Relaxed crystal structures

Ba3(BO3)Br3 (P-1), relaxed in r2SCAN+rVV10:
{"group": "P-1", "cell": {"a": 9.219, "b": 9.262, "c": 12.925, "alpha": 92.64, "beta": 98.48, "gamma": 116.26}, "sites": [["Ba", "2i", 0.1196, 0.9732, 0.7498], ["Ba", "2i", 0.1397, 0.5043, 0.3936], ["Ba", "2i", 0.2216, 0.4502, 0.0757], ["Ba", "2i", 0.2547, 0.074, 0.479], ["Ba", "2i", 0.3272, 0.4881, 0.7343], ["Ba", "2i", 0.3413, 0.014, 0.1433], ["B", "2i", 0.0766, 0.2566, 0.5515], ["B", "2i", 0.2367, 0.2407, 0.2417], ["O", "2i", 0.016, 0.1772, 0.4503], ["O", "2i", 0.0775, 0.4032, 0.5768], ["O", "2i", 0.1319, 0.3109, 0.2394], ["O", "2i", 0.1487, 0.1945, 0.6267], ["O", "2i", 0.1975, 0.094, 0.2806], ["O", "2i", 0.3709, 0.3073, 0.1929], ["Br", "1a", 0, 0, 0], ["Br", "1h", 0.5, 0.5, 0.5], ["Br", "2i", 0.0234, 0.6545, 0.1608], ["Br", "2i", 0.282, 0.782, 0.9117], ["Br", "2i", 0.3636, 0.8113, 0.6085], ["Br", "2i", 0.3862, 0.2894, 0.9298], ["Br", "2i", 0.4493, 0.7622, 0.2908]]}

BaBe2(BO3)F3 (P6322), relaxed in r2SCAN+rVV10:
{"group": "P6_322", "cell": {"a": 4.418, "c": 13.874}, "sites": [["Ba", "2d", "2/3", "1/3", 0.25], ["F", "2b", 0, 0, 0.25], ["B", "2a", 0, 0, 0], ["O", "6g", 0.3098, 0, 0], ["Be", "4f", "1/3", "2/3", 0.0402], ["F", "4f", "1/3", "2/3", 0.1498]]}

BaZr(BO3)2 (R-3), relaxed in r2SCAN+rVV10:
{"group": "R-3", "cell": {"a": 5.18, "c": 16.722}, "sites": [["Ba", "3a", 0, 0, 0], ["Zr", "3b", 0, 0, 0.5], ["B", "6c", 0, 0, 0.2394], ["O", "18f", 0.2031, -0.0961, 0.2408]]}

BaTi(BO3)2 (P-31c), relaxed in r2SCAN+rVV10:
{"group": "P-31c", "cell": {"a": 5.028, "c": 10.905}, "sites": [["Ba", "2c", "1/3", "2/3", 0.25], ["Ti", "2b", 0, 0, 0], ["B", "4f", "2/3", "1/3", 0.0999], ["O", "12i", 0.8692, 0.2266, 0.1051]]}

BaTi(BO3)2 (P63/m), relaxed in r2SCAN+rVV10:
{"group": "P6_3/m", "cell": {"a": 5.019, "c": 10.952}, "sites": [["Ba", "2c", "1/3", "2/3", 0.25], ["Ti", "2b", 0, 0, 0], ["B", "4f", "2/3", "1/3", 0.0994], ["O", "12i", 0.8734, 0.2311, 0.1045]]}

BaTi(BO3)2 (R-3), relaxed in r2SCAN+rVV10:
{"group": "R-3", "cell": {"a": 5.032, "c": 48.882}, "sites": [["Ba", "3b", 0, 0, 0.5], ["Ba", "6c", 0, 0, 0.7224], ["Ti", "3a", 0, 0, 0], ["Ti", "6c", 0, 0, 0.1113], ["B", "6c", 0, 0, 0.3556], ["B", "6c", 0, 0, 0.4224], ["B", "6c", 0, 0, 0.8006], ["O", "18f", 0.1309, 0.7734, 0.0234], ["O", "18f", 0.2241, 0.8669, 0.0879], ["O", "18f", 0.7776, 0.1344, 0.1349]]}

Ba3Ti3O6(BO3)2 (P-62m), relaxed in r2SCAN+rVV10:
{"group": "P-62m", "cell": {"a": 8.774, "c": 3.802}, "sites": [["Ba", "3g", 0.5958, 0, 0.5], ["Ti", "3f", 0.2344, 0, 0], ["B", "2c", "1/3", "2/3", 0], ["O", "3g", 0.2641, 0, 0.5], ["O", "3f", 0.814, 0, 0], ["O", "6j", 0.5043, 0.1855, 0]]}

Ba3Ti3O6(BO3)2 (P31m), no spin, relaxed in r2SCAN+rVV10:
{"group": "P31m", "cell": {"a": 8.751, "c": 3.842}, "sites": [["Ba", "3c", 0.5972, 0, 0.51], ["Ti", "3c", 0.235, 0, 0.0291], ["B", "2b", "1/3", "2/3", 0.0011], ["O", "3c", 0.2631, 0, 0.4983], ["O", "3c", 0.8129, 0, 1.0054], ["O", "6d", 0.5046, 0.1841, -0.0005]]}
